Relaxed crystal structures

Ba3Mo2O7 (I4/mmm), relaxed in r2SCAN+U:
{"group": "I4/mmm", "cell": {"a": 4.136, "c": 21.061}, "sites": [["Ba", "2a", 0, 0, 0], ["Ba", "4e", 0, 0, 0.1825], ["Mo", "4e", 0, 0, 0.4058], ["O", "2b", 0, 0, 0.5], ["O", "4e", 0, 0, 0.311], ["O", "8g", 0, 0.5, 0.0945]]}
